Relaxed structures: Fm-3m HfC(100) on Pm-3n W(100)

5 cells of HfC(100) on 2 of W(100), with [031] along [011]; the film is strained by −2.7% and −2.7% in the plane and +1.0% along its normal. The learned potential PET-MAD placed the film on the substrate, for up to three pairs of terminations. DFT then relaxed up to 6 Å on each side of the interface, with the rest of the substrate held and the rest of the film rigid, and the same atoms of each slab alone.

The interface (25 C, 25 Hf and 40 W atoms), relaxed in r2SCAN+rVV10:
90
Lattice="5.037 5.037 0 -5.037 5.037 0 0 0 35.84" pbc="T T F"
W -0.005 2.516 6.551
W -0.005 7.553 6.551
W -5.035 5.037 7.514
W 0.002 5.037 7.514
W -2.515 3.786 7.755
W 2.522 3.786 7.755
W -2.516 6.285 7.754
W 2.521 6.285 7.754
W 0 2.517 8.93
W 0 7.554 8.93
W -2.518 2.519 10.202
W 2.519 2.519 10.202
W -3.785 5.037 10.18
W -1.247 5.035 10.18
W 1.252 5.037 10.18
W 3.79 5.035 10.18
W 0.001 2.517 11.467
W 0.001 7.554 11.467
W 0 0 12.706
W -2.518 3.778 12.706
W 2.519 3.778 12.706
W 0 5.037 12.706
W -2.518 6.296 12.706
W 2.519 6.296 12.706
W -0.009 2.523 14.011
W 0.007 7.553 14.015
W -2.519 2.523 15.21
W 2.519 2.54 15.164
W -3.797 5.028 15.203
W 1.248 5.025 15.198
W 3.785 5.047 15.214
W -1.262 5.058 15.181
W 0.019 2.495 16.571
W 0.003 7.574 16.573
W -2.484 6.268 17.512
W -2.477 3.76 17.648
W 2.422 6.332 17.621
W -0.012 0.057 17.748
W 2.624 3.797 17.67
W 0.006 4.946 17.734
C -1.651 5.397 19.329
C 1.355 4.405 19.472
C 2.37 7.457 19.596
C -0.702 8.559 19.782
Hf 0.303 6.591 19.927
C 0.33 1.33 19.986
Hf -0.632 3.302 19.979
Hf 2.316 2.409 20.113
Hf -3.68 4.447 20.142
Hf 3.365 5.441 20.167
C -0.68 3.439 22.249
C 0.338 6.449 22.226
C 2.355 2.418 22.322
C -3.676 4.429 22.344
Hf 0.337 1.405 22.39
Hf 1.325 4.446 22.401
Hf -1.66 5.438 22.43
C 3.342 5.439 22.357
Hf 2.349 7.457 22.414
Hf -0.677 8.462 22.396
C 0.336 1.412 24.683
Hf 2.35 2.419 24.683
Hf -0.672 3.427 24.683
Hf -3.694 4.434 24.683
C 1.343 4.434 24.683
C -1.679 5.441 24.683
Hf 3.358 5.441 24.683
Hf 0.336 6.449 24.683
C 2.35 7.456 24.683
C -0.672 8.464 24.683
Hf 0.336 1.413 26.979
C 2.348 2.418 27.041
C -0.674 3.426 27.041
C -3.696 4.433 27.041
Hf 1.343 4.435 26.979
Hf -1.679 5.443 26.979
C 3.356 5.44 27.041
C 0.333 6.448 27.041
Hf 2.351 7.457 26.979
Hf -0.671 8.465 26.979
Hf 2.349 2.419 29.263
Hf -0.673 3.427 29.263
Hf -3.695 4.434 29.263
Hf 3.356 5.441 29.263
Hf 0.334 6.449 29.263
C 0.334 1.411 29.357
C 1.342 4.433 29.357
C -1.68 5.44 29.357
C 2.349 7.455 29.357
C -0.673 8.463 29.357

The strained slab of Fm-3m HfC(100) alone (25 C and 25 Hf atoms), relaxed in r2SCAN+rVV10:
50
Lattice="5.037 5.037 0 -5.037 5.037 0 0 0 22.4" pbc="T T F"
C 0.331 1.411 6.542
C 1.338 4.433 6.542
C -1.684 5.441 6.542
C 2.345 7.456 6.542
C -0.677 8.463 6.542
Hf 2.346 2.419 6.591
Hf -0.677 3.426 6.591
Hf -3.699 4.433 6.591
Hf 3.353 5.441 6.591
Hf 0.331 6.448 6.591
Hf 0.331 1.411 8.873
C 2.346 2.419 8.854
C -0.677 3.426 8.854
C -3.699 4.433 8.854
Hf 1.338 4.433 8.873
Hf -1.684 5.441 8.873
C 3.353 5.441 8.854
C 0.331 6.448 8.854
Hf 2.346 7.456 8.873
Hf -0.676 8.463 8.873
C 0.331 1.411 11.2
Hf 2.346 2.419 11.2
Hf -0.676 3.426 11.2
Hf -3.699 4.434 11.2
C 1.338 4.434 11.2
C -1.684 5.441 11.2
Hf 3.353 5.441 11.2
Hf 0.331 6.448 11.2
C 2.346 7.456 11.2
C -0.676 8.463 11.2
Hf 0.332 1.413 13.495
Hf 1.339 4.435 13.495
Hf -1.683 5.442 13.495
Hf 2.346 7.457 13.495
Hf -0.676 8.464 13.495
C 2.344 2.418 13.557
C -0.679 3.425 13.557
C -3.701 4.433 13.557
C 3.351 5.44 13.557
C 0.329 6.447 13.557
Hf 2.345 2.419 15.78
Hf -0.678 3.426 15.78
Hf -3.7 4.434 15.78
Hf 3.352 5.441 15.78
Hf 0.33 6.448 15.78
C 0.33 1.41 15.873
C 1.337 4.432 15.873
C -1.685 5.44 15.873
C 2.345 7.455 15.873
C -0.677 8.462 15.873

The interface (25 C, 25 Hf and 40 W atoms), relaxed in r2SCAN+rVV10:
90
Lattice="5.037 5.037 0 -5.037 5.037 0 0 0 35.84" pbc="T T F"
W -2.518 2.518 6.782
W -2.518 7.556 6.782
W -3.766 5.031 6.906
W -1.25 5.04 6.903
W 1.271 5.031 6.906
W 3.787 5.04 6.903
W 0 2.517 7.766
W 0 7.554 7.766
W -2.516 3.767 9.234
W 2.521 3.767 9.234
W -5.035 5.037 9.24
W 0.002 5.037 9.24
W -2.519 6.304 9.235
W 2.518 6.304 9.235
W 0.001 2.518 10.407
W 0.001 7.555 10.407
W -2.519 2.519 11.71
W 2.519 2.519 11.71
W -3.778 5.037 11.71
W -1.259 5.037 11.71
W 1.259 5.037 11.71
W 3.778 5.037 11.71
W 0.005 2.545 12.942
W -0.004 7.529 12.942
W -2.505 3.761 14.233
W 2.512 3.79 14.194
W -5.036 5.037 14.153
W -2.51 6.284 14.193
W 2.507 6.313 14.233
W 0.001 5.037 14.299
W -0.074 2.566 15.44
W 0.076 7.509 15.44
W -3.582 4.908 16.497
W 3.588 5.166 16.497
W -2.516 7.556 16.668
W -2.516 2.519 17.349
W 1.221 4.622 17.472
W -1.215 5.454 17.472
W 0.288 1.672 17.823
W -0.282 8.403 17.823
C -2.515 2.519 19.581
C 1.485 4.535 19.637
C -1.478 5.541 19.637
C 0.504 1.513 19.817
Hf -0.518 3.541 19.824
Hf -3.476 4.548 19.759
Hf 3.483 5.528 19.759
Hf 0.525 6.535 19.825
Hf -2.515 7.557 19.753
C -0.497 8.563 19.818
C -3.515 4.531 22.043
C 3.522 5.545 22.043
C -2.515 7.557 22.04
Hf 0.508 1.509 22.09
Hf -2.515 2.519 22.087
C -0.504 3.531 22.062
Hf 1.517 4.534 22.081
Hf -1.51 5.542 22.081
C 0.511 6.546 22.062
Hf -0.501 8.567 22.09
C 0.507 1.512 24.401
C -2.515 2.52 24.401
Hf -0.5 3.527 24.401
Hf -3.522 4.534 24.401
C 1.515 4.534 24.401
C -1.507 5.542 24.401
Hf 3.53 5.542 24.401
Hf 0.507 6.549 24.401
Hf -2.515 7.557 24.401
C -0.5 8.564 24.401
Hf 0.508 1.513 26.696
Hf -2.514 2.521 26.696
Hf 1.515 4.536 26.696
Hf -1.507 5.543 26.696
Hf -0.499 8.565 26.696
C -0.502 3.526 26.759
C -3.524 4.534 26.759
C 3.527 5.541 26.759
C 0.505 6.548 26.759
C -2.517 7.556 26.759
Hf -0.501 3.527 28.981
Hf -3.524 4.535 28.981
Hf 3.528 5.542 28.981
Hf 0.506 6.549 28.981
Hf -2.516 7.557 28.981
C 0.506 1.511 29.074
C -2.516 2.518 29.074
C 1.514 4.533 29.074
C -1.508 5.541 29.074
C -0.501 8.563 29.074
